Relaxed structures from a DFT study of these cases:
- tricarbonyl(trimethylenemethane)ruthenium adsorbed on a full inhibitor layer of ethanol (bound by EtOH → C2H5O* + ½ H2; 4.2 per nm²) on bare Pt(111)
- the reaction [C2H5O]* + Ru(tmm)(CO)3 → [C2H5O]Ru(tmm)(CO)2* + CO (Ru(tmm)(CO)3 = tricarbonyl(trimethylenemethane)ruthenium) at a full inhibitor layer of ethanol (bound by EtOH → C2H5O* + ½ H2; 4.2 per nm²) on bare Pt(111)
- the reaction Ru(tmm)(CO)3 → Ru(tmm)(CO)2* + CO* (Ru(tmm)(CO)3 = tricarbonyl(trimethylenemethane)ruthenium) at a full inhibitor layer of ethanol (bound by EtOH → C2H5O* + ½ H2; 4.2 per nm²) on bare Pt(111)
- the reaction Ru(tmm)(CO)3 → C7H5O3Ru* + H* (by C-H scission; Ru(tmm)(CO)3 = tricarbonyl(trimethylenemethane)ruthenium) at a full inhibitor layer of ethanol (bound by EtOH → C2H5O* + ½ H2; 4.2 per nm²) on bare Pt(111)
- tricarbonyl(trimethylenemethane)ruthenium adsorbed on a full inhibitor layer of ethanol (bound by EtOH → C2H5O* + ½ H2; 4.2 per nm²), less one molecule per cell, on bare Pt(111)
- the reaction Ru(tmm)(CO)3 → Ru(tmm)(CO)2* + CO* (Ru(tmm)(CO)3 = tricarbonyl(trimethylenemethane)ruthenium) at a full inhibitor layer of ethanol (bound by EtOH → C2H5O* + ½ H2; 4.2 per nm²), less one molecule per cell, on bare Pt(111)
- the reaction Ru(tmm)(CO)3 → C7H5O3Ru* + H* (by C-H scission; Ru(tmm)(CO)3 = tricarbonyl(trimethylenemethane)ruthenium) at a full inhibitor layer of ethanol (bound by EtOH → C2H5O* + ½ H2; 4.2 per nm²), less one molecule per cell, on bare Pt(111)
- the reaction [C2H5O]* + Ru(tmm)(CO)3 → [C2H5O]Ru(tmm)(CO)2* + CO (Ru(tmm)(CO)3 = tricarbonyl(trimethylenemethane)ruthenium) at a full inhibitor layer of ethanol (bound by EtOH → C2H5O* + ½ H2; 4.2 per nm²), less one molecule per cell, on bare Pt(111)

They can include metastable forms and reference structures, such as a clean host or a free molecule. Learned potentials proposed many of the starting structures, and made any amorphous part.

A slab (C19H36O9Pt100Ru), relaxed in r2SCAN+rVV10 with the first 50 atoms held:
165
Lattice="13.878 0 0 -6.939 12.0187 0 0 0 27.5" pbc="T T F"
Pt 0 1.602 6
Pt 2.776 1.602 6
Pt 5.551 1.602 6
Pt 8.327 1.602 6
Pt 11.102 1.602 6
Pt -1.388 4.006 6
Pt 1.388 4.006 6
Pt 4.163 4.006 6
Pt 6.939 4.006 6
Pt 9.715 4.006 6
Pt -2.776 6.41 6
Pt 0 6.41 6
Pt 2.776 6.41 6
Pt 5.551 6.41 6
Pt 8.327 6.41 6
Pt -4.163 8.814 6
Pt -1.388 8.814 6
Pt 1.388 8.814 6
Pt 4.163 8.814 6
Pt 6.939 8.814 6
Pt -5.551 11.217 6
Pt -2.776 11.217 6
Pt 0 11.217 6
Pt 2.776 11.217 6
Pt 5.551 11.217 6
Pt 1.388 0.801 8.266
Pt 4.163 0.801 8.266
Pt 6.939 0.801 8.266
Pt 9.715 0.801 8.266
Pt 12.49 0.801 8.266
Pt 0 3.205 8.266
Pt 2.776 3.205 8.266
Pt 5.551 3.205 8.266
Pt 8.327 3.205 8.266
Pt 11.102 3.205 8.266
Pt -1.388 5.609 8.266
Pt 1.388 5.609 8.266
Pt 4.163 5.609 8.266
Pt 6.939 5.609 8.266
Pt 9.715 5.609 8.266
Pt -2.776 8.012 8.266
Pt 0 8.012 8.266
Pt 2.776 8.012 8.266
Pt 5.551 8.012 8.266
Pt 8.327 8.012 8.266
Pt -4.163 10.416 8.266
Pt -1.388 10.416 8.266
Pt 1.388 10.416 8.266
Pt 4.163 10.416 8.266
Pt 6.939 10.416 8.266
Pt 0.002 0.027 10.536
Pt 2.77 0.001 10.496
Pt 5.548 0.021 10.529
Pt 8.329 0.004 10.494
Pt -1.357 2.4 10.535
Pt 1.39 2.412 10.529
Pt 4.173 2.399 10.534
Pt 6.924 2.39 10.539
Pt 9.718 2.42 10.527
Pt 0.004 4.819 10.494
Pt 2.79 4.834 10.535
Pt 5.574 4.797 10.488
Pt 8.348 4.785 10.537
Pt 11.096 4.792 10.522
Pt -4.162 7.211 10.494
Pt -1.382 7.231 10.524
Pt 1.407 7.209 10.531
Pt 4.167 7.201 10.521
Pt 6.955 7.227 10.524
Pt -2.765 9.618 10.524
Pt -0.021 9.612 10.521
Pt 2.791 9.608 10.512
Pt 8.301 9.62 10.522
Pt 4.173 12.017 10.495
Pt 5.554 9.59 10.576
Pt 5.603 6.373 12.739
Pt -4.169 8.814 12.75
Pt 2.776 1.624 12.781
Pt 8.33 1.61 12.788
Pt 11.109 1.612 12.756
Pt -1.369 4.032 12.767
Pt 1.422 4.035 12.774
Pt 4.176 4.014 12.77
Pt 6.957 3.989 12.79
Pt -2.774 6.408 12.759
Pt 0.005 6.418 12.766
Pt 8.357 6.388 12.774
Pt 1.354 8.847 12.76
Pt 4.201 8.83 12.831
Pt -5.543 11.229 12.776
Pt -2.792 11.233 12.766
Pt 0.002 11.225 12.771
Pt 2.772 11.241 12.774
Pt 5.566 11.241 12.785
Pt 0.011 1.644 13.001
Pt 5.549 1.594 13.003
Pt 9.743 3.992 13.031
Pt 2.801 6.461 12.957
Pt -1.412 8.817 12.991
Pt 6.972 8.817 13.018
C 2.971 7.029 14.935
O 3.83 8.17 15.022
C -1.612 8.877 15.048
H 12.372 0.386 15.109
C 5.542 1.425 15.101
C -0.025 1.636 15.076
C 9.968 3.995 15.119
H 6.589 6.786 15.053
C 7.19 8.635 15.067
H 10.885 4.589 15.225
H 1.972 7.397 15.182
H 8.241 8.344 15.174
H -2.661 9.133 15.216
H 0.721 0.864 15.3
H 6.615 1.274 15.273
H 4.754 7.88 15.265
H 10.126 0.295 15.448
H 11.045 2.395 15.443
H 1.305 3.275 15.431
H 5.561 3.548 15.428
H -1.903 6.774 15.387
H 0.068 9.815 15.412
H -1.602 11.538 15.429
O 4.8 0.339 15.502
O 12.583 1.238 15.534
H 3.95 2.807 15.512
H -0.408 3.722 15.475
H 8.658 5.659 15.463
H -0.218 7.284 15.528
H 3.49 10.482 15.517
H 7.535 10.691 15.506
O 10.137 2.716 15.611
H 7.872 4.072 15.606
H 4.398 5.538 15.572
O 6.37 7.586 15.572
O -0.876 9.959 15.577
C 0.313 2.942 15.74
C -1.251 7.58 15.734
H 5.844 10.187 15.727
C 5.007 2.668 15.755
C 8.789 4.631 15.808
H 2.707 5.104 15.821
C 6.887 9.882 15.847
C 3.42 5.928 15.859
C 2.995 11.358 15.921
C 1.751 11.192 16.601
H 8.387 1.31 16.786
H 5.101 2.564 16.843
H 0.298 2.805 16.828
H -1.374 7.704 16.817
H 8.969 4.633 16.889
H 3.475 6.304 16.888
H 7.072 9.7 16.91
H 2.115 9.086 16.972
C 8.18 0.347 17.239
C 1.629 9.977 17.354
H 7.286 0.266 17.846
H 0.747 9.825 17.963
Ru 3.07 11.468 18.183
C 11.046 1.057 18.351
O 11.646 2.024 18.461
C 4.472 10.214 18.522
O 5.258 9.411 18.739
C 2.394 11.485 19.966
O 1.944 11.488 21.018

A slab (C12H30O6Pt100), relaxed in r2SCAN+rVV10 with the first 50 atoms held:
148
Lattice="13.878 0 0 -6.939 12.0187 0 0 0 25" pbc="T T F"
Pt 0 1.602 6
Pt 2.776 1.602 6
Pt 5.551 1.602 6
Pt 8.327 1.602 6
Pt 11.102 1.602 6
Pt -1.388 4.006 6
Pt 1.388 4.006 6
Pt 4.163 4.006 6
Pt 6.939 4.006 6
Pt 9.715 4.006 6
Pt -2.776 6.41 6
Pt 0 6.41 6
Pt 2.776 6.41 6
Pt 5.551 6.41 6
Pt 8.327 6.41 6
Pt -4.163 8.814 6
Pt -1.388 8.814 6
Pt 1.388 8.814 6
Pt 4.163 8.814 6
Pt 6.939 8.814 6
Pt -5.551 11.217 6
Pt -2.776 11.217 6
Pt 0 11.217 6
Pt 2.776 11.217 6
Pt 5.551 11.217 6
Pt 1.388 0.801 8.266
Pt 4.163 0.801 8.266
Pt 6.939 0.801 8.266
Pt 9.715 0.801 8.266
Pt 12.49 0.801 8.266
Pt 0 3.205 8.266
Pt 2.776 3.205 8.266
Pt 5.551 3.205 8.266
Pt 8.327 3.205 8.266
Pt 11.102 3.205 8.266
Pt -1.388 5.609 8.266
Pt 1.388 5.609 8.266
Pt 4.163 5.609 8.266
Pt 6.939 5.609 8.266
Pt 9.715 5.609 8.266
Pt -2.776 8.012 8.266
Pt 0 8.012 8.266
Pt 2.776 8.012 8.266
Pt 5.551 8.012 8.266
Pt 8.327 8.012 8.266
Pt -4.163 10.416 8.266
Pt -1.388 10.416 8.266
Pt 1.388 10.416 8.266
Pt 4.163 10.416 8.266
Pt 6.939 10.416 8.266
Pt 0.003 0.025 10.538
Pt 2.77 -0.001 10.502
Pt 5.543 0.023 10.531
Pt 8.33 0.007 10.489
Pt 11.113 0.003 10.492
Pt -1.359 2.406 10.533
Pt 1.387 2.408 10.536
Pt 4.17 2.396 10.54
Pt 6.922 2.393 10.537
Pt 9.717 2.427 10.522
Pt 0.002 4.82 10.495
Pt 2.787 4.828 10.534
Pt 5.569 4.796 10.488
Pt 8.344 4.793 10.538
Pt 11.093 4.803 10.525
Pt -4.163 7.218 10.5
Pt -1.386 7.237 10.529
Pt 1.403 7.206 10.527
Pt 4.165 7.198 10.52
Pt 6.954 7.23 10.527
Pt -2.768 9.62 10.531
Pt -0.02 9.613 10.51
Pt 2.794 9.608 10.508
Pt 8.301 9.62 10.531
Pt 5.554 9.59 10.574
Pt 5.596 6.374 12.736
Pt 1.363 8.847 12.746
Pt 2.771 1.622 12.794
Pt 8.334 1.614 12.779
Pt 11.103 1.617 12.751
Pt -1.379 4.04 12.767
Pt 1.412 4.031 12.78
Pt 4.171 4.01 12.774
Pt 6.952 3.995 12.791
Pt -2.778 6.422 12.771
Pt -0.003 6.423 12.767
Pt 8.352 6.403 12.779
Pt -4.169 8.822 12.771
Pt 4.186 8.825 12.832
Pt -5.549 11.231 12.785
Pt -2.796 11.243 12.777
Pt 0.009 11.232 12.752
Pt 2.777 11.242 12.769
Pt 5.556 11.24 12.778
Pt 2.789 6.452 12.949
Pt -0.008 1.643 13.003
Pt 5.558 1.595 13.012
Pt 9.733 4.003 13.024
Pt -1.405 8.837 12.987
Pt 6.96 8.824 13.026
C 2.949 7.011 14.931
H 6.647 6.78 15.038
O 3.811 8.145 15.018
C -1.427 8.986 15.05
H 12.211 0.419 15.057
C 5.665 1.442 15.111
C -0.139 1.616 15.074
C 9.914 3.973 15.121
C 7.098 8.676 15.085
H 0.412 9.663 15.091
H 6.754 1.475 15.25
H 10.893 4.454 15.238
H 1.95 7.38 15.178
H 8.167 8.498 15.244
H 0.566 0.814 15.318
H 4.73 7.84 15.252
H -2.386 9.454 15.29
H 10.793 2.274 15.442
H 8.802 5.78 15.439
H -1.176 11.538 15.412
O 5.124 0.254 15.538
O 12.437 1.263 15.49
H 3.887 2.576 15.537
H 1.252 3.187 15.482
H 5.377 3.538 15.45
H -0.438 3.718 15.466
H -2.13 7.004 15.471
H -0.366 7.133 15.452
O -0.441 9.907 15.492
O 9.918 2.681 15.596
H 7.834 4.295 15.577
H 4.38 5.527 15.564
O 6.362 7.554 15.562
H 5.567 10.097 15.629
H 7.218 10.75 15.562
C -1.288 7.648 15.739
C 4.954 2.587 15.775
C 0.234 2.904 15.755
C 8.807 4.745 15.789
H 2.691 5.068 15.782
C 3.393 5.9 15.844
C 6.618 9.885 15.841
H 0.177 2.767 16.842
H -1.284 7.805 16.824
H 5.07 2.491 16.861
H 8.969 4.731 16.873
H 3.429 6.26 16.879
H 6.726 9.708 16.917

A slab (C19H36O9Pt100Ru), relaxed in r2SCAN+rVV10 with the first 50 atoms held:
165
Lattice="13.878 0 0 -6.939 12.0187 0 0 0 27.5" pbc="T T F"
Pt 0 1.602 6
Pt 2.776 1.602 6
Pt 5.551 1.602 6
Pt 8.327 1.602 6
Pt 11.102 1.602 6
Pt -1.388 4.006 6
Pt 1.388 4.006 6
Pt 4.163 4.006 6
Pt 6.939 4.006 6
Pt 9.715 4.006 6
Pt -2.776 6.41 6
Pt 0 6.41 6
Pt 2.776 6.41 6
Pt 5.551 6.41 6
Pt 8.327 6.41 6
Pt -4.163 8.814 6
Pt -1.388 8.814 6
Pt 1.388 8.814 6
Pt 4.163 8.814 6
Pt 6.939 8.814 6
Pt -5.551 11.217 6
Pt -2.776 11.217 6
Pt 0 11.217 6
Pt 2.776 11.217 6
Pt 5.551 11.217 6
Pt 1.388 0.801 8.266
Pt 4.163 0.801 8.266
Pt 6.939 0.801 8.266
Pt 9.715 0.801 8.266
Pt 12.49 0.801 8.266
Pt 0 3.205 8.266
Pt 2.776 3.205 8.266
Pt 5.551 3.205 8.266
Pt 8.327 3.205 8.266
Pt 11.102 3.205 8.266
Pt -1.388 5.609 8.266
Pt 1.388 5.609 8.266
Pt 4.163 5.609 8.266
Pt 6.939 5.609 8.266
Pt 9.715 5.609 8.266
Pt -2.776 8.012 8.266
Pt 0 8.012 8.266
Pt 2.776 8.012 8.266
Pt 5.551 8.012 8.266
Pt 8.327 8.012 8.266
Pt -4.163 10.416 8.266
Pt -1.388 10.416 8.266
Pt 1.388 10.416 8.266
Pt 4.163 10.416 8.266
Pt 6.939 10.416 8.266
Pt -0.006 0.029 10.509
Pt 1.362 2.426 10.495
Pt 4.19 2.384 10.496
Pt 12.49 2.393 10.517
Pt 8.326 4.734 10.533
Pt -0.011 4.847 10.49
Pt 5.573 4.787 10.482
Pt 11.07 4.757 10.5
Pt 2.774 4.857 10.512
Pt -1.36 7.236 10.533
Pt 6.936 7.209 10.516
Pt 9.712 7.179 10.468
Pt -2.733 9.595 10.496
Pt 5.554 9.584 10.542
Pt 8.295 9.603 10.495
Pt -4.158 12 10.469
Pt -1.346 11.998 10.55
Pt 4.156 11.996 10.505
Pt 6.934 2.323 10.622
Pt 9.663 2.366 10.578
Pt 4.145 7.218 10.558
Pt 0.015 9.591 10.618
Pt 2.771 9.601 10.574
Pt 1.408 11.974 10.586
Pt 1.415 7.26 10.654
Pt 2.697 1.622 12.687
Pt 4.144 3.996 12.728
Pt 8.324 6.322 12.732
Pt -2.787 6.36 12.706
Pt -4.197 8.79 12.674
Pt -5.542 11.212 12.741
Pt -2.814 11.189 12.732
Pt 11.103 1.644 12.751
Pt 6.907 3.939 12.802
Pt -1.388 4.018 12.753
Pt 1.394 4.048 12.754
Pt -0.019 6.399 12.812
Pt 5.572 6.357 12.755
Pt 5.654 11.242 12.761
Pt 4.2 8.745 12.879
Pt -0.062 11.188 12.894
Pt 2.843 11.216 12.922
Pt 8.288 1.514 13.045
Pt 5.383 1.565 13.04
Pt -0.022 1.653 12.984
Pt 9.701 3.969 13.035
Pt 7.018 8.747 13.017
Pt 2.808 6.396 13.065
Pt -1.526 8.768 13.096
Pt 1.299 8.827 13.126
C 4.393 10.383 14.084
H -3.445 8.964 14.769
C 8.027 1.092 14.99
H 2.956 2.475 15.031
H 8.326 7.892 15.018
C 4.864 1.443 15.076
C -0.102 1.68 15.066
C 10.051 4.107 15.114
H 10.974 4.695 15.104
H -2.987 6.661 15.109
H 6.448 6.788 15.146
C 7.386 8.456 15.054
C -2.402 8.701 15.058
C 0.922 9.036 15.081
C 3.004 6.407 15.163
Ru 1.56 11.039 15.244
H 12.36 0.337 15.26
H 2.86 0.714 15.256
H 0.662 0.939 15.324
H 1.089 3.465 15.348
O 4.609 10.432 15.269
H 6.179 0.016 15.439
H 5.512 2.243 15.445
H 11.114 2.489 15.438
H 3.316 4.301 15.446
H 4.813 5.226 15.394
H 8.774 5.808 15.407
H 1.947 6.379 15.438
O 12.52 1.256 15.535
C 3.429 1.616 15.499
H -0.647 3.725 15.463
H -5.498 10.3 15.458
O 5.231 0.208 15.592
O 3.505 7.621 15.58
H 4.483 7.632 15.55
O 6.389 7.638 15.621
H -2.098 10.54 15.59
O 10.254 2.879 15.689
C 0.157 3.022 15.702
H 7.986 4.245 15.707
C 3.773 5.243 15.735
H -1.349 6.934 15.746
C -2.357 7.339 15.689
O 7.608 1.89 15.754
C 8.914 4.805 15.814
O 0.519 8.191 15.792
O -1.878 9.634 15.891
C 7.566 9.702 15.875
H 6.662 10.304 15.91
H 3.397 1.751 16.589
H -2.766 7.414 16.704
H 3.768 12.002 16.743
C 9.647 0.173 16.828
H 0.204 2.903 16.791
H 3.763 5.322 16.829
H 9.351 1.201 16.94
H 9.152 4.884 16.882
H 7.831 9.411 16.899
H 3.476 9.732 16.927
C 2.415 9.862 17.054
C 0.478 11.273 17.191
H 6.974 0.229 17.345
H 1.836 8.987 17.297
C 1.891 11.14 17.318
H -0.148 10.416 17.408

A slab (C19H36O9Pt100Ru), relaxed in r2SCAN+rVV10 with the first 50 atoms held:
165
Lattice="13.878 0 0 -6.939 12.0187 0 0 0 27.5" pbc="T T F"
Pt 0 1.602 6
Pt 2.776 1.602 6
Pt 5.551 1.602 6
Pt 8.327 1.602 6
Pt 11.102 1.602 6
Pt -1.388 4.006 6
Pt 1.388 4.006 6
Pt 4.163 4.006 6
Pt 6.939 4.006 6
Pt 9.715 4.006 6
Pt -2.776 6.41 6
Pt 0 6.41 6
Pt 2.776 6.41 6
Pt 5.551 6.41 6
Pt 8.327 6.41 6
Pt -4.163 8.814 6
Pt -1.388 8.814 6
Pt 1.388 8.814 6
Pt 4.163 8.814 6
Pt 6.939 8.814 6
Pt -5.551 11.217 6
Pt -2.776 11.217 6
Pt 0 11.217 6
Pt 2.776 11.217 6
Pt 5.551 11.217 6
Pt 1.388 0.801 8.266
Pt 4.163 0.801 8.266
Pt 6.939 0.801 8.266
Pt 9.715 0.801 8.266
Pt 12.49 0.801 8.266
Pt 0 3.205 8.266
Pt 2.776 3.205 8.266
Pt 5.551 3.205 8.266
Pt 8.327 3.205 8.266
Pt 11.102 3.205 8.266
Pt -1.388 5.609 8.266
Pt 1.388 5.609 8.266
Pt 4.163 5.609 8.266
Pt 6.939 5.609 8.266
Pt 9.715 5.609 8.266
Pt -2.776 8.012 8.266
Pt 0 8.012 8.266
Pt 2.776 8.012 8.266
Pt 5.551 8.012 8.266
Pt 8.327 8.012 8.266
Pt -4.163 10.416 8.266
Pt -1.388 10.416 8.266
Pt 1.388 10.416 8.266
Pt 4.163 10.416 8.266
Pt 6.939 10.416 8.266
Pt 5.547 0.018 10.534
Pt 13.87 0.011 10.542
Pt -1.353 2.396 10.506
Pt 1.391 2.407 10.52
Pt 4.184 2.394 10.523
Pt 9.694 2.408 10.549
Pt 0.011 4.818 10.488
Pt 2.801 4.837 10.528
Pt 5.586 4.782 10.485
Pt 8.342 4.773 10.541
Pt 11.088 4.776 10.508
Pt -1.378 7.225 10.512
Pt 1.413 7.219 10.519
Pt 4.161 7.221 10.518
Pt 6.944 7.227 10.519
Pt 9.709 7.208 10.484
Pt -2.76 9.609 10.528
Pt -0.028 9.611 10.52
Pt 8.298 9.616 10.52
Pt -4.173 12.012 10.493
Pt 1.396 12.015 10.547
Pt 4.16 12.01 10.525
Pt 6.95 2.358 10.591
Pt 5.547 9.597 10.588
Pt 2.785 9.656 10.583
Pt 11.168 1.677 12.697
Pt -2.779 6.394 12.721
Pt 5.603 6.355 12.731
Pt -4.173 8.806 12.748
Pt 1.311 8.803 12.744
Pt 2.764 1.615 12.768
Pt -1.354 4.039 12.761
Pt 1.43 4.033 12.768
Pt 4.174 4.013 12.762
Pt 6.948 3.972 12.813
Pt -0.002 6.393 12.768
Pt 8.343 6.38 12.761
Pt -5.538 11.22 12.782
Pt -2.814 11.204 12.775
Pt -0.081 11.172 12.775
Pt 5.603 11.264 12.83
Pt 8.279 1.582 12.948
Pt 2.79 6.436 12.948
Pt 4.197 8.775 12.85
Pt 5.487 1.591 13.018
Pt 0.038 1.658 12.997
Pt 9.74 4.015 13.048
Pt 6.987 8.798 13.021
Pt 2.706 11.246 12.987
Pt -1.434 8.755 13.054
H 4.242 10.669 13.748
C 9.144 0.439 14.548
H 9.884 1.174 14.885
C 2.947 7.018 14.924
H 12.363 0.443 15.044
H 6.537 6.774 15.033
H -2.772 7.866 15.025
O 3.814 8.152 14.986
C -0.002 1.648 15.071
C 5.35 1.573 15.098
C 10.045 4.268 15.11
H 10.87 4.994 15.108
C -1.834 8.436 15.087
C 7.187 8.607 15.072
H 1.949 7.394 15.156
H 8.231 8.292 15.189
H 1.23 9.975 15.246
H 0.735 0.868 15.299
H 6.387 1.835 15.335
H 4.581 3.555 15.327
H 4.731 7.869 15.266
H -2.793 10.097 15.314
H -1.232 11.693 15.311
H 3.349 2.28 15.418
H 11.292 2.782 15.438
H 1.326 3.294 15.437
H 8.588 5.806 15.414
H -0.607 6.693 15.354
O 12.597 1.265 15.518
H -0.384 3.731 15.486
C 8.255 0.074 15.64
O 5.018 0.31 15.561
H 4.397 5.6 15.647
O 6.342 7.571 15.567
H 7.608 10.638 15.565
C 4.374 2.548 15.687
C 0.338 2.951 15.745
O 10.419 3.092 15.738
H 7.953 4.171 15.656
O -2.036 9.651 15.728
H 5.892 10.218 15.69
C 8.824 4.814 15.805
H 2.714 5.092 15.822
C -0.781 7.661 15.832
C 3.389 5.945 15.881
H 0.16 8.207 15.878
C 6.907 9.855 15.861
C 0.983 10.745 15.971
H 8.511 2.008 16.587
H 0.129 10.548 16.609
C 8.125 1.006 16.723
H 4.464 2.53 16.781
H 0.326 2.807 16.832
H 9.029 4.892 16.88
H 3.383 6.339 16.904
H -1.129 7.496 16.86
H 7.029 9.646 16.93
Ru 2.69 11.494 17.211
H 7.262 0.906 17.373
C 3.75 9.893 17.414
O 4.305 8.945 17.736
C 10.927 0.689 17.972
O 11.628 1.416 18.504
C 1.816 11.186 18.815
O 1.263 11.01 19.803

A slab (C19H36O9Pt100Ru), relaxed in r2SCAN+rVV10 with the first 50 atoms held:
165
Lattice="13.878 0 0 -6.939 12.0187 0 0 0 27.5" pbc="T T F"
Pt 0 1.602 6
Pt 2.776 1.602 6
Pt 5.551 1.602 6
Pt 8.327 1.602 6
Pt 11.102 1.602 6
Pt -1.388 4.006 6
Pt 1.388 4.006 6
Pt 4.163 4.006 6
Pt 6.939 4.006 6
Pt 9.715 4.006 6
Pt -2.776 6.41 6
Pt 0 6.41 6
Pt 2.776 6.41 6
Pt 5.551 6.41 6
Pt 8.327 6.41 6
Pt -4.163 8.814 6
Pt -1.388 8.814 6
Pt 1.388 8.814 6
Pt 4.163 8.814 6
Pt 6.939 8.814 6
Pt -5.551 11.217 6
Pt -2.776 11.217 6
Pt 0 11.217 6
Pt 2.776 11.217 6
Pt 5.551 11.217 6
Pt 1.388 0.801 8.266
Pt 4.163 0.801 8.266
Pt 6.939 0.801 8.266
Pt 9.715 0.801 8.266
Pt 12.49 0.801 8.266
Pt 0 3.205 8.266
Pt 2.776 3.205 8.266
Pt 5.551 3.205 8.266
Pt 8.327 3.205 8.266
Pt 11.102 3.205 8.266
Pt -1.388 5.609 8.266
Pt 1.388 5.609 8.266
Pt 4.163 5.609 8.266
Pt 6.939 5.609 8.266
Pt 9.715 5.609 8.266
Pt -2.776 8.012 8.266
Pt 0 8.012 8.266
Pt 2.776 8.012 8.266
Pt 5.551 8.012 8.266
Pt 8.327 8.012 8.266
Pt -4.163 10.416 8.266
Pt -1.388 10.416 8.266
Pt 1.388 10.416 8.266
Pt 4.163 10.416 8.266
Pt 6.939 10.416 8.266
Pt -0.003 0.025 10.531
Pt 2.765 0.004 10.485
Pt 5.549 0.019 10.518
Pt 8.338 0.002 10.537
Pt -1.353 2.406 10.507
Pt 1.386 2.426 10.513
Pt 4.188 2.4 10.527
Pt 0.01 4.837 10.497
Pt 2.802 4.843 10.533
Pt 5.588 4.78 10.49
Pt 8.341 4.768 10.54
Pt 11.089 4.781 10.511
Pt -1.373 7.231 10.537
Pt 1.41 7.227 10.534
Pt 4.163 7.217 10.519
Pt 6.946 7.225 10.515
Pt 9.714 7.202 10.483
Pt -2.758 9.605 10.52
Pt -0.024 9.615 10.528
Pt 8.298 9.62 10.51
Pt 4.164 12.01 10.512
Pt 6.949 2.357 10.606
Pt 9.696 2.409 10.553
Pt 5.548 9.592 10.587
Pt 2.787 9.654 10.571
Pt 11.176 1.653 12.701
Pt -2.786 6.4 12.734
Pt 5.608 6.361 12.733
Pt -4.195 8.803 12.733
Pt -2.82 11.211 12.741
Pt 2.758 1.632 12.757
Pt -1.358 4.032 12.76
Pt 1.43 4.032 12.77
Pt 4.178 4.01 12.775
Pt 6.956 3.966 12.823
Pt 0.007 6.367 12.809
Pt 8.34 6.377 12.755
Pt 4.202 8.839 12.848
Pt 1.381 8.861 12.765
Pt -5.545 11.224 12.772
Pt -0.066 11.207 12.755
Pt 5.583 11.252 12.798
Pt 2.828 6.44 12.948
Pt 0.038 1.645 12.994
Pt 5.493 1.582 13.027
Pt 8.29 1.57 12.965
Pt 9.745 4.005 13.048
Pt 6.968 8.81 13.009
Pt 2.79 11.254 12.956
Pt -1.499 8.824 13.107
H 0.078 7.991 13.654
C 9.207 0.382 14.532
H 9.884 1.18 14.868
C 3.001 7.028 14.918
H 12.274 0.513 15.027
H 3.359 0.807 14.96
O 3.834 8.196 14.97
C 5.23 1.369 15.068
C 0.008 1.587 15.064
C 10.06 4.259 15.109
H 10.899 4.966 15.1
H 6.506 6.808 15.051
H 8.252 8.245 15.145
C 7.223 8.611 15.051
H -3.098 8.673 15.086
H 1.998 7.374 15.18
C -2.011 8.824 15.166
H 0.664 0.735 15.275
H 4.759 7.939 15.254
H 1.559 9.84 15.299
O 4.172 0.479 15.394
H 6.135 0.857 15.384
H 4.129 3.18 15.446
H 8.622 5.819 15.402
H -1.51 6.746 15.447
H -2.268 10.751 15.437
O 12.578 1.305 15.511
H 11.295 2.768 15.458
H 1.506 3.058 15.486
H -0.144 3.696 15.508
H 4.458 5.559 15.547
H -6.078 10.599 15.525
H 5.883 3.358 15.565
O 6.344 7.619 15.574
H 6.053 10.328 15.642
C 1.412 11.968 15.629
O 10.413 3.078 15.739
H 7.98 4.192 15.681
C 5.048 2.688 15.776
C 0.476 2.833 15.767
C 8.855 4.833 15.808
C 7.034 9.883 15.828
O -1.699 10.019 15.754
H 2.775 5.136 15.867
C 3.491 5.958 15.856
C -1.334 7.711 15.924
H -0.258 7.88 15.983
C 1.234 10.605 15.999
H 8.398 1.932 16.511
H 0.406 10.346 16.644
C 8.134 0.896 16.687
H 4.983 2.513 16.857
H 0.424 2.674 16.851
H 9.074 4.926 16.879
H 3.58 6.365 16.871
H -1.733 7.691 16.945
H 7.132 9.679 16.9
Ru 2.856 11.564 17.201
H 7.3 0.723 17.359
C 3.993 10.018 17.408
O 4.552 9.068 17.717
C 10.998 0.859 17.964
O 11.645 1.63 18.502
C 2.027 11.215 18.815
O 1.502 11.009 19.812
